Relaxed structures from a DFT study of a neutral P atom on Si's site in clean Si(001)-2×1, with its top layer of P

They can include metastable forms and reference structures, such as a clean host or a free molecule. Learned potentials proposed many of the starting structures, and made any amorphous part.

A slab (H32P17Si207, net moment 1 μB), relaxed in r2SCAN+rVV10 with the first 64 atoms held:
256
Lattice="15.3748 0 0 0 15.3748 0 0 0 32.5" pbc="T T F"
H 1.133 1.922 6
H 2.711 1.922 6
H 4.977 1.922 6
H 6.554 1.922 6
H 8.82 1.922 6
H 10.398 1.922 6
H 12.664 1.922 6
H 14.242 1.922 6
H 1.133 5.766 6
H 2.711 5.766 6
H 4.977 5.766 6
H 6.554 5.766 6
H 8.82 5.766 6
H 10.398 5.766 6
H 12.664 5.766 6
H 14.242 5.766 6
H 1.133 9.609 6
H 2.711 9.609 6
H 4.977 9.609 6
H 6.554 9.609 6
H 8.82 9.609 6
H 10.398 9.609 6
H 12.664 9.609 6
H 14.242 9.609 6
H 1.133 13.453 6
H 2.711 13.453 6
H 4.977 13.453 6
H 6.554 13.453 6
H 8.82 13.453 6
H 10.398 13.453 6
H 12.664 13.453 6
H 14.242 13.453 6
Si 0 1.922 6.968
Si 3.844 1.922 6.968
Si 7.687 1.922 6.968
Si 11.531 1.922 6.968
Si 0 5.766 6.968
Si 3.844 5.766 6.968
Si 7.687 5.766 6.968
Si 11.531 5.766 6.968
Si 0 9.609 6.968
Si 3.844 9.609 6.968
Si 7.687 9.609 6.968
Si 11.531 9.609 6.968
Si 0 13.453 6.968
Si 3.844 13.453 6.968
Si 7.687 13.453 6.968
Si 11.531 13.453 6.968
Si 0 0 8.327
Si 3.844 0 8.327
Si 7.687 0 8.327
Si 11.531 0 8.327
Si 0 3.844 8.327
Si 3.844 3.844 8.327
Si 7.687 3.844 8.327
Si 11.531 3.844 8.327
Si 0 7.687 8.327
Si 3.844 7.687 8.327
Si 7.687 7.687 8.327
Si 11.531 7.687 8.327
Si 0 11.531 8.327
Si 3.844 11.531 8.327
Si 7.687 11.531 8.327
Si 11.531 11.531 8.327
Si 1.921 0 9.679
Si 5.766 0 9.689
Si 9.609 0 9.679
Si 13.453 0.001 9.689
Si 1.922 3.844 9.679
Si 5.766 3.844 9.689
Si 9.609 3.844 9.679
Si 13.453 3.844 9.689
Si 1.922 7.687 9.679
Si 5.766 7.687 9.689
Si 9.609 7.687 9.679
Si 13.453 7.687 9.689
Si 1.921 11.532 9.68
Si 5.766 11.531 9.69
Si 9.609 11.531 9.68
Si 13.453 11.531 9.69
Si 1.922 1.922 11.032
Si 9.61 1.922 11.033
Si 1.921 5.765 11.033
Si 9.61 5.765 11.033
Si 1.921 9.608 11.033
Si 9.61 9.609 11.033
Si 1.92 13.454 11.036
Si 9.61 13.454 11.034
Si 5.766 1.922 11.052
Si 13.453 1.923 11.052
Si 5.766 5.765 11.052
Si 13.453 5.765 11.052
Si 5.766 9.608 11.052
Si 13.453 9.608 11.052
Si 5.765 13.454 11.053
Si 13.453 13.455 11.052
Si 0.011 1.924 12.401
Si 3.832 1.923 12.4
Si 7.699 1.922 12.401
Si 11.52 1.923 12.401
Si 0.011 5.764 12.402
Si 3.832 5.764 12.401
Si 7.699 5.764 12.401
Si 11.52 5.764 12.401
Si 0.011 9.607 12.402
Si 3.832 9.607 12.4
Si 7.699 9.608 12.401
Si 11.521 9.608 12.401
Si 0.008 13.457 12.405
Si 3.832 13.455 12.402
Si 7.699 13.455 12.401
Si 11.521 13.455 12.402
Si 0.016 0.007 13.765
Si 3.826 0.003 13.761
Si 7.706 0.002 13.761
Si 11.516 0.002 13.761
Si 0.017 3.843 13.763
Si 3.826 3.843 13.761
Si 7.706 3.843 13.761
Si 11.514 3.843 13.761
Si 0.017 7.683 13.762
Si 3.825 7.685 13.759
Si 7.706 7.686 13.76
Si 11.514 7.685 13.76
Si 0.014 11.531 13.757
Si 3.826 11.53 13.757
Si 7.706 11.531 13.757
Si 11.515 11.531 13.758
Si 5.766 0.004 15.082
Si 13.451 0.009 15.09
Si 5.766 3.842 15.082
Si 13.453 3.842 15.086
Si 5.765 7.684 15.08
Si 13.452 7.68 15.086
Si 1.919 11.535 15.148
Si 5.766 11.532 15.077
Si 13.452 11.525 15.084
Si 1.923 0.007 15.159
Si 9.612 0.002 15.156
Si 1.922 3.844 15.158
Si 9.61 3.842 15.157
Si 1.922 7.684 15.156
Si 9.61 7.684 15.155
Si 9.612 11.532 15.152
Si 5.767 1.924 16.43
Si 13.446 1.931 16.443
Si 5.765 5.763 16.426
Si 13.451 5.76 16.434
Si 5.764 9.609 16.418
Si 13.448 9.6 16.43
Si 5.766 13.454 16.419
Si 13.46 13.453 16.419
Si 1.925 1.928 16.539
Si 9.612 1.923 16.535
Si 1.922 5.762 16.535
Si 9.61 5.762 16.532
Si 1.912 9.614 16.518
Si 9.612 9.609 16.524
Si 1.925 13.455 16.525
Si 9.614 13.453 16.526
Si 3.905 1.931 17.848
Si 7.636 1.919 17.839
Si 15.321 1.925 17.846
Si 3.901 5.765 17.841
Si 7.632 5.76 17.836
Si 11.582 5.755 17.847
Si 15.32 5.761 17.843
Si 3.888 9.623 17.815
Si 7.635 9.611 17.823
Si 11.581 9.595 17.843
Si 15.318 9.604 17.837
Si 3.902 13.463 17.832
Si 7.633 13.455 17.826
Si 11.596 13.452 17.825
Si 15.326 13.45 17.831
Si 11.577 1.933 17.86
Si 3.936 0.005 19.201
Si 7.609 3.839 19.201
Si 15.295 3.845 19.211
Si 3.935 3.85 19.219
Si 11.587 3.855 19.239
Si 3.899 7.707 19.169
Si 7.606 7.689 19.18
Si 11.597 7.669 19.211
Si 15.288 7.683 19.201
Si 3.919 11.539 19.182
Si 7.608 11.532 19.18
Si 11.624 11.529 19.18
Si 15.299 11.528 19.192
Si 7.613 15.369 19.194
Si 11.622 15.367 19.191
Si 15.308 15.369 19.192
Si 1.933 0.002 20.392
Si 1.927 3.847 20.402
Si 1.916 7.691 20.39
Si 9.589 7.657 20.408
Si 1.924 11.535 20.387
Si 9.619 11.528 20.357
Si 9.62 15.356 20.377
Si 9.576 3.84 20.45
Si 5.779 0.013 20.72
Si 5.792 3.842 20.738
Si 13.449 3.838 20.731
Si 5.746 7.735 20.661
Si 13.444 7.677 20.719
Si 5.762 11.547 20.691
Si 13.458 11.522 20.707
Si 13.469 15.361 20.703
Si 9.615 9.611 21.641
Si 1.947 1.922 21.682
Si 9.624 1.881 21.685
Si 1.936 5.773 21.681
Si 1.921 9.614 21.673
Si 9.622 13.432 21.658
Si 1.931 13.455 21.675
Si 9.519 5.766 21.758
Si 13.477 1.897 22.128
Si 5.778 5.837 22.064
Si 5.757 9.634 22.109
Si 13.45 9.602 22.132
Si 13.463 13.441 22.126
Si 5.778 13.454 22.125
Si 5.821 1.916 22.173
Si 13.429 5.763 22.15
Si 0.243 1.918 23.243
Si 3.653 1.92 23.245
Si 11.343 1.852 23.235
Si 0.224 5.769 23.247
Si 3.652 5.784 23.243
Si 0.222 9.612 23.243
Si 3.624 9.619 23.238
Si 11.296 9.599 23.228
Si 7.909 9.666 23.193
Si 7.925 13.414 23.229
Si 11.32 13.422 23.231
Si 0.23 13.453 23.242
Si 3.635 13.453 23.24
Si 7.979 1.816 23.307
Si 11.267 5.733 23.297
P 7.811 5.866 23.251
P 10.804 3.714 24.533
P 0.796 3.846 24.515
P 3.096 3.851 24.512
P 0.781 7.693 24.518
P 3.08 7.699 24.516
P 8.394 7.748 24.451
P 10.687 7.701 24.509
P 0.778 11.533 24.516
P 3.077 11.534 24.515
P 8.46 11.521 24.503
P 10.76 11.51 24.51
P 8.485 15.273 24.533
P 10.785 15.316 24.521
P 0.789 15.373 24.518
P 3.087 15.373 24.516
P 8.598 3.553 24.686

A slab (H32P17Si207, net moment 1 μB), relaxed in r2SCAN+rVV10 with the first 64 atoms held:
256
Lattice="15.3748 0 0 0 15.3748 0 0 0 32.5" pbc="T T F"
H 1.133 1.922 6
H 2.711 1.922 6
H 4.977 1.922 6
H 6.554 1.922 6
H 8.82 1.922 6
H 10.398 1.922 6
H 12.664 1.922 6
H 14.242 1.922 6
H 1.133 5.766 6
H 2.711 5.766 6
H 4.977 5.766 6
H 6.554 5.766 6
H 8.82 5.766 6
H 10.398 5.766 6
H 12.664 5.766 6
H 14.242 5.766 6
H 1.133 9.609 6
H 2.711 9.609 6
H 4.977 9.609 6
H 6.554 9.609 6
H 8.82 9.609 6
H 10.398 9.609 6
H 12.664 9.609 6
H 14.242 9.609 6
H 1.133 13.453 6
H 2.711 13.453 6
H 4.977 13.453 6
H 6.554 13.453 6
H 8.82 13.453 6
H 10.398 13.453 6
H 12.664 13.453 6
H 14.242 13.453 6
Si 0 1.922 6.968
Si 3.844 1.922 6.968
Si 7.687 1.922 6.968
Si 11.531 1.922 6.968
Si 0 5.766 6.968
Si 3.844 5.766 6.968
Si 7.687 5.766 6.968
Si 11.531 5.766 6.968
Si 0 9.609 6.968
Si 3.844 9.609 6.968
Si 7.687 9.609 6.968
Si 11.531 9.609 6.968
Si 0 13.453 6.968
Si 3.844 13.453 6.968
Si 7.687 13.453 6.968
Si 11.531 13.453 6.968
Si 0 0 8.327
Si 3.844 0 8.327
Si 7.687 0 8.327
Si 11.531 0 8.327
Si 0 3.844 8.327
Si 3.844 3.844 8.327
Si 7.687 3.844 8.327
Si 11.531 3.844 8.327
Si 0 7.687 8.327
Si 3.844 7.687 8.327
Si 7.687 7.687 8.327
Si 11.531 7.687 8.327
Si 0 11.531 8.327
Si 3.844 11.531 8.327
Si 7.687 11.531 8.327
Si 11.531 11.531 8.327
Si 1.922 0 9.679
Si 5.766 0 9.69
Si 9.609 0 9.679
Si 13.453 -0.001 9.69
Si 1.922 3.844 9.679
Si 5.766 3.844 9.69
Si 9.609 3.843 9.679
Si 13.453 3.844 9.69
Si 1.922 7.688 9.679
Si 5.766 7.687 9.69
Si 9.609 7.688 9.679
Si 13.453 7.688 9.69
Si 1.922 11.531 9.679
Si 5.766 11.532 9.69
Si 9.609 11.531 9.679
Si 13.453 11.532 9.69
Si 1.922 1.922 11.032
Si 9.609 1.922 11.032
Si 1.922 5.766 11.032
Si 9.609 5.765 11.032
Si 1.922 9.61 11.032
Si 9.609 9.61 11.032
Si 1.923 13.453 11.033
Si 9.609 13.453 11.033
Si 5.766 1.922 11.052
Si 13.453 1.921 11.052
Si 5.766 5.766 11.052
Si 13.453 5.766 11.052
Si 5.766 9.609 11.052
Si 13.453 9.61 11.052
Si 5.766 13.453 11.054
Si 13.453 13.453 11.055
Si 0.012 1.921 12.401
Si 3.832 1.921 12.401
Si 7.699 1.921 12.401
Si 11.519 1.921 12.401
Si 0.012 5.766 12.401
Si 3.832 5.765 12.4
Si 7.7 5.766 12.4
Si 11.519 5.765 12.401
Si 0.012 9.61 12.401
Si 3.832 9.61 12.401
Si 7.699 9.61 12.401
Si 11.519 9.61 12.401
Si 0.014 13.453 12.403
Si 3.832 13.453 12.403
Si 7.699 13.453 12.403
Si 11.517 13.453 12.403
Si 0.02 0.001 13.761
Si 3.825 0.001 13.762
Si 7.706 0.001 13.762
Si 11.511 0 13.761
Si 0.018 3.843 13.759
Si 3.825 3.844 13.759
Si 7.707 3.844 13.759
Si 11.514 3.843 13.759
Si 0.018 7.688 13.759
Si 3.824 7.687 13.759
Si 7.707 7.687 13.759
Si 11.513 7.688 13.759
Si 0.02 11.531 13.761
Si 3.826 11.53 13.762
Si 7.706 11.53 13.762
Si 11.511 11.53 13.762
Si 5.766 0.001 15.082
Si 5.766 3.843 15.078
Si 13.453 3.843 15.079
Si 5.766 7.688 15.078
Si 13.453 7.688 15.079
Si 5.766 11.53 15.082
Si 13.453 11.533 15.079
Si 13.453 15.373 15.079
Si 1.924 0.003 15.161
Si 9.608 0.003 15.16
Si 1.921 3.842 15.155
Si 9.61 3.842 15.155
Si 1.921 7.689 15.155
Si 9.61 7.689 15.155
Si 1.923 11.529 15.16
Si 9.608 11.528 15.161
Si 5.766 1.925 16.425
Si 13.453 1.919 16.419
Si 5.766 5.766 16.418
Si 13.453 5.766 16.421
Si 5.766 9.607 16.425
Si 13.453 9.612 16.419
Si 5.766 13.453 16.425
Si 13.453 13.453 16.425
Si 1.922 1.926 16.537
Si 9.609 1.926 16.537
Si 1.916 5.766 16.526
Si 9.615 5.765 16.526
Si 1.922 9.606 16.537
Si 9.609 9.605 16.538
Si 1.921 13.453 16.532
Si 9.61 13.453 16.532
Si 3.907 1.925 17.842
Si 7.625 1.925 17.842
Si 11.593 1.92 17.835
Si 15.313 1.919 17.834
Si 3.896 5.766 17.822
Si 7.635 5.765 17.822
Si 11.59 5.766 17.835
Si 15.316 5.765 17.834
Si 3.906 9.607 17.841
Si 7.624 9.605 17.842
Si 11.593 9.612 17.835
Si 15.313 9.611 17.834
Si 3.9 13.453 17.835
Si 7.632 13.452 17.835
Si 11.588 13.454 17.837
Si 15.318 13.452 17.837
Si 3.925 0.001 19.195
Si 7.608 0 19.194
Si 11.616 0.001 19.197
Si 15.292 -0.001 19.196
Si 11.624 3.842 19.191
Si 15.281 3.841 19.19
Si 3.918 3.859 19.195
Si 7.612 3.858 19.195
Si 3.919 7.674 19.194
Si 7.613 7.672 19.195
Si 11.625 7.69 19.191
Si 15.282 7.689 19.19
Si 3.923 11.531 19.194
Si 7.607 11.53 19.195
Si 11.614 11.532 19.197
Si 15.291 11.531 19.196
Si 9.611 -0.001 20.385
Si 1.91 3.833 20.373
Si 9.619 3.833 20.374
Si 1.912 7.698 20.373
Si 9.621 7.698 20.374
Si 1.92 11.532 20.384
Si 9.61 11.533 20.384
Si 1.922 15.373 20.384
Si 5.767 0.008 20.703
Si 13.453 0.001 20.715
Si 5.765 3.849 20.7
Si 13.453 3.848 20.719
Si 5.764 7.682 20.7
Si 13.453 7.683 20.719
Si 5.766 11.523 20.703
Si 13.453 11.53 20.715
Si 1.889 5.765 21.625
Si 9.642 5.766 21.626
Si 1.921 1.919 21.667
Si 9.609 1.92 21.668
Si 1.923 9.612 21.667
Si 9.611 9.612 21.667
Si 1.923 13.452 21.667
Si 9.609 13.453 21.668
Si 5.766 1.931 22.137
Si 13.453 1.925 22.132
P 5.764 5.765 22.098
Si 13.454 5.766 22.148
Si 5.766 9.6 22.137
Si 13.454 9.606 22.132
Si 5.766 13.453 22.13
Si 13.453 13.453 22.134
Si 0.227 1.923 23.24
Si 3.624 1.917 23.23
Si 7.907 1.919 23.233
Si 11.306 1.921 23.24
Si 0.242 5.766 23.235
Si 3.581 5.767 23.178
Si 7.954 5.764 23.184
Si 11.29 5.765 23.235
Si 0.227 9.61 23.239
Si 3.626 9.613 23.231
Si 7.908 9.614 23.231
Si 11.306 9.608 23.24
Si 0.228 13.452 23.238
Si 3.62 13.453 23.235
Si 7.912 13.453 23.235
Si 11.304 13.453 23.238
P 0.779 -0.001 24.506
P 8.457 -0.001 24.507
P 10.724 3.849 24.496
P 0.812 3.851 24.496
P 3.112 3.86 24.48
P 8.425 3.862 24.486
P 0.811 7.682 24.495
P 3.11 7.669 24.482
P 8.423 7.671 24.484
P 10.722 7.68 24.497
P 0.779 11.534 24.507
P 3.075 11.532 24.506
P 8.457 11.533 24.507
P 10.754 11.532 24.506
P 3.075 15.373 24.506
P 10.753 15.372 24.507

A slab (H32P17Si207, net moment 1 μB), relaxed in r2SCAN+rVV10 with the first 64 atoms held:
256
Lattice="15.3748 0 0 0 15.3748 0 0 0 32.5" pbc="T T F"
H 1.133 1.922 6
H 2.711 1.922 6
H 4.977 1.922 6
H 6.554 1.922 6
H 8.82 1.922 6
H 10.398 1.922 6
H 12.664 1.922 6
H 14.242 1.922 6
H 1.133 5.766 6
H 2.711 5.766 6
H 4.977 5.766 6
H 6.554 5.766 6
H 8.82 5.766 6
H 10.398 5.766 6
H 12.664 5.766 6
H 14.242 5.766 6
H 1.133 9.609 6
H 2.711 9.609 6
H 4.977 9.609 6
H 6.554 9.609 6
H 8.82 9.609 6
H 10.398 9.609 6
H 12.664 9.609 6
H 14.242 9.609 6
H 1.133 13.453 6
H 2.711 13.453 6
H 4.977 13.453 6
H 6.554 13.453 6
H 8.82 13.453 6
H 10.398 13.453 6
H 12.664 13.453 6
H 14.242 13.453 6
Si 0 1.922 6.968
Si 3.844 1.922 6.968
Si 7.687 1.922 6.968
Si 11.531 1.922 6.968
Si 0 5.766 6.968
Si 3.844 5.766 6.968
Si 7.687 5.766 6.968
Si 11.531 5.766 6.968
Si 0 9.609 6.968
Si 3.844 9.609 6.968
Si 7.687 9.609 6.968
Si 11.531 9.609 6.968
Si 0 13.453 6.968
Si 3.844 13.453 6.968
Si 7.687 13.453 6.968
Si 11.531 13.453 6.968
Si 0 0 8.327
Si 3.844 0 8.327
Si 7.687 0 8.327
Si 11.531 0 8.327
Si 0 3.844 8.327
Si 3.844 3.844 8.327
Si 7.687 3.844 8.327
Si 11.531 3.844 8.327
Si 0 7.687 8.327
Si 3.844 7.687 8.327
Si 7.687 7.687 8.327
Si 11.531 7.687 8.327
Si 0 11.531 8.327
Si 3.844 11.531 8.327
Si 7.687 11.531 8.327
Si 11.531 11.531 8.327
Si 5.766 0 9.69
Si 9.609 -0.001 9.679
Si 13.453 0 9.69
Si 1.922 3.843 9.679
Si 5.766 3.844 9.689
Si 9.609 3.844 9.678
Si 13.453 3.844 9.689
Si 1.922 7.688 9.679
Si 5.766 7.688 9.689
Si 9.609 7.688 9.678
Si 13.453 7.688 9.689
Si 1.922 11.533 9.68
Si 5.766 11.531 9.69
Si 9.609 11.532 9.679
Si 13.453 11.531 9.69
Si 1.922 15.373 9.68
Si 1.922 1.921 11.032
Si 9.609 1.922 11.032
Si 1.922 5.766 11.032
Si 9.609 5.766 11.032
Si 1.922 9.61 11.032
Si 9.609 9.609 11.032
Si 1.922 13.453 11.038
Si 9.609 13.453 11.034
Si 5.766 1.922 11.052
Si 13.453 1.922 11.052
Si 5.765 5.766 11.052
Si 13.453 5.766 11.052
Si 5.766 9.609 11.052
Si 13.453 9.609 11.052
Si 5.766 13.453 11.053
Si 13.453 13.453 11.053
Si 0.012 1.921 12.4
Si 3.832 1.921 12.4
Si 7.699 1.921 12.4
Si 11.519 1.921 12.4
Si 0.012 5.766 12.401
Si 3.832 5.766 12.4
Si 7.699 5.766 12.4
Si 11.519 5.765 12.4
Si 0.012 9.61 12.4
Si 3.832 9.61 12.4
Si 7.699 9.61 12.4
Si 11.519 9.61 12.4
Si 0.009 13.453 12.406
Si 3.835 13.453 12.406
Si 7.699 13.453 12.403
Si 11.519 13.453 12.403
Si 0.016 0.003 13.763
Si 3.828 0.003 13.763
Si 7.706 0.001 13.761
Si 11.513 0.001 13.761
Si 0.019 3.843 13.758
Si 3.825 3.843 13.758
Si 7.705 3.844 13.758
Si 11.513 3.844 13.758
Si 0.019 7.689 13.758
Si 3.825 7.689 13.758
Si 7.705 7.688 13.758
Si 11.513 7.688 13.758
Si 0.016 11.529 13.763
Si 3.828 11.529 13.763
Si 7.706 11.53 13.761
Si 11.513 11.53 13.761
Si 5.769 0.004 15.085
Si 13.45 0.004 15.085
Si 5.765 3.842 15.077
Si 13.454 3.842 15.077
Si 5.765 7.689 15.077
Si 13.454 7.689 15.077
Si 5.769 11.527 15.085
Si 13.45 11.527 15.085
Si 1.922 0 15.156
Si 9.609 0 15.157
Si 1.922 3.843 15.154
Si 9.609 3.843 15.154
Si 1.922 7.688 15.154
Si 9.609 7.688 15.154
Si 1.922 11.531 15.156
Si 9.609 11.531 15.157
Si 5.769 1.928 16.431
Si 13.45 1.928 16.431
Si 5.758 5.766 16.415
Si 13.461 5.766 16.415
Si 5.769 9.603 16.431
Si 13.45 9.603 16.431
Si 5.764 13.453 16.422
Si 13.455 13.453 16.422
Si 1.922 1.921 16.528
Si 9.609 1.924 16.531
Si 1.922 5.766 16.526
Si 9.609 5.766 16.526
Si 1.922 9.61 16.528
Si 9.609 9.607 16.531
Si 1.922 13.453 16.53
Si 9.609 13.453 16.531
Si 3.898 1.92 17.834
Si 7.639 1.925 17.843
Si 11.58 1.926 17.843
Si 15.32 1.92 17.834
Si 3.898 5.765 17.831
Si 7.625 5.765 17.819
Si 11.594 5.766 17.819
Si 15.321 5.766 17.831
Si 3.898 9.611 17.834
Si 7.639 9.605 17.843
Si 11.579 9.606 17.843
Si 15.32 9.611 17.834
Si 3.9 13.453 17.834
Si 7.628 13.453 17.83
Si 11.59 13.453 17.83
Si 15.319 13.453 17.834
Si 3.924 -0.001 19.193
Si 15.295 -0.001 19.194
Si 3.918 3.844 19.188
Si 15.3 3.844 19.188
Si 7.593 3.861 19.196
Si 11.626 3.862 19.196
Si 3.919 7.688 19.188
Si 7.592 7.669 19.196
Si 11.626 7.67 19.196
Si 15.3 7.687 19.188
Si 3.923 11.532 19.194
Si 7.599 11.533 19.191
Si 11.619 11.533 19.192
Si 15.295 11.532 19.193
Si 7.599 15.373 19.192
Si 11.619 15.373 19.191
Si 1.922 -0.001 20.383
Si 9.609 0.001 20.365
Si 1.922 3.843 20.385
Si 9.609 3.86 20.373
Si 1.922 7.688 20.385
Si 9.609 7.671 20.373
Si 1.922 11.532 20.383
Si 9.609 11.53 20.365
Si 5.754 3.837 20.702
Si 13.465 3.836 20.702
Si 5.754 7.695 20.702
Si 13.465 7.694 20.702
Si 5.763 11.534 20.707
Si 13.456 11.534 20.707
Si 5.763 15.372 20.707
Si 13.455 15.372 20.707
Si 9.609 1.925 21.648
P 9.609 5.766 21.63
Si 9.609 9.606 21.648
Si 1.922 1.921 21.665
Si 1.922 5.766 21.665
Si 1.922 9.61 21.665
Si 1.922 13.453 21.667
Si 9.609 13.453 21.654
Si 5.761 1.919 22.124
Si 13.457 1.919 22.124
Si 5.758 5.765 22.098
Si 13.46 5.766 22.098
Si 5.762 9.612 22.124
Si 13.457 9.612 22.124
Si 5.767 13.453 22.129
Si 13.452 13.453 22.129
Si 0.225 1.92 23.234
Si 3.618 1.921 23.234
Si 7.914 1.909 23.21
Si 11.304 1.909 23.21
Si 0.224 5.766 23.239
Si 3.62 5.765 23.239
Si 7.934 5.766 23.186
Si 11.285 5.766 23.186
Si 0.226 9.61 23.234
Si 3.618 9.611 23.234
Si 7.915 9.622 23.21
Si 11.304 9.622 23.21
Si 0.223 13.454 23.234
Si 3.62 13.452 23.234
Si 7.916 13.453 23.226
Si 11.303 13.453 23.226
P 8.468 3.866 24.431
P 10.749 3.865 24.431
P 8.468 7.666 24.431
P 10.749 7.665 24.431
P 0.773 0 24.505
P 3.07 -0.001 24.505
P 8.461 0.005 24.487
P 10.755 0.004 24.485
P 0.773 3.843 24.506
P 3.071 3.842 24.507
P 0.772 7.689 24.507
P 3.07 7.688 24.506
P 0.774 11.532 24.505
P 3.071 11.531 24.505
P 8.463 11.527 24.486
P 10.757 11.526 24.487
